Computed properties of Ca2Fe4B4ON (Cmmm)

This crystal was derived from CaCo2B2N (I4/mmm; itself a constructed crystal) by replacing 50% of the N by O in an ordered pattern, then replacing Co by Fe.

Method
r2SCAN: meta-GGA DFT (our DFT code), gave the structure
HSE06: hybrid DFT (our DFT code), relaxed for itself
PBEsol: plane-wave DFT (our DFT code), relaxed for itself
PBEsol+SOC: plane-wave DFT (VASP), at the r2SCAN geometry

Computing times, on virtual CPUs of a shared AMD EPYC server
Method | k-points | One run
r2SCAN (our DFT code) | 7×7×7 | 1.8 min on 1 CPU
PBEsol (our DFT code) | 7×7×7 | 66 s on 1 CPU
PBEsol+SOC (VASP) | 7×7×7 | not given
r2SCAN (our DFT code, second run) | 7×7×7 | 58 s on 1 CPU
HSE06 (our DFT code) | 7×7×7 | 63 s on 12 CPUs
PBEsol+DMFT (w2dynamics) | 8×8×8 | not given
One run is the wall time to compute the 12-atom cell from scratch, at fixed geometry with those k-points, plus any analysis of its bands, orbitals and charges, which differs between methods. DMFT's k-points and times are for primitive cells, which can have fewer atoms, and one run covers its bands and all the iterations of its loop.

r2SCAN tends to overstate a metal's moments. HSE06 tends to make a metal's bands too wide and its moments too large, so a GGA is often nearer to measurement. The density of states is a broadened average over interpolated bands, and can be 20% or more from the value at the Fermi level itself. The spins were started parallel, and another order may lie lower.

Structure
Orthorhombic, Cmmm (No. 65), with a = 4.843 Å, b = 10.870 Å, c = 4.854 Å
B 4i (0, 0.3580, 0), 4j (0, 0.1302, 1/2)
O 2b (0, 1/2, 0)
N 2d (0, 0, 1/2)
Ca 2a (0, 0, 0), 2c (0, 1/2, 1/2)
Fe 8m (1/4, 1/4, 0.255)

Stability
At 0 K, r2SCAN finds no imaginary vibration at the zone centre.

Properties
Formation energy (eV/atom): r2SCAN gives −0.663, PBEsol gives −0.758
Spin moment per atom (μB): r2SCAN gives 0.48, HSE06 gives 0.73, PBEsol gives 0.40, PBEsol+SOC gives 0.41
Volume per atom (Å³): r2SCAN gives 10.65, PBEsol gives 10.35
Bulk modulus (GPa): PBEsol gives 192
Density of states within 0.4 eV of E_F (states/eV per atom): r2SCAN gives 0.38, HSE06 gives 0.26, PBEsol gives 0.44, PBEsol+SOC gives 0.45
Shear modulus (GPa): PBEsol gives 77
Debye temperature from elasticity (K): PBEsol gives 597

It has no band gap in r2SCAN, and the states at the Fermi level are mainly Fe d. It has none in HSE06 either. The machine-learned potential PET-OMat-S disagrees on the bulk modulus, giving 81 GPa. Dynamical mean-field theory (PBEsol+DMFT in w2dynamics; U = 7.2 eV and J = 0.82 eV on Fe d; a static U of 6 eV on N p and 8 eV on O p) describes the paramagnet at 600 K. Such results depend on U and J, and some true Mott insulators stay metals. The paramagnet is a metal whose quasiparticles are damped, so its mass enhancement is rough. It has a mass enhancement of 2.4 and unscreened d moments of up to 0.9 μB.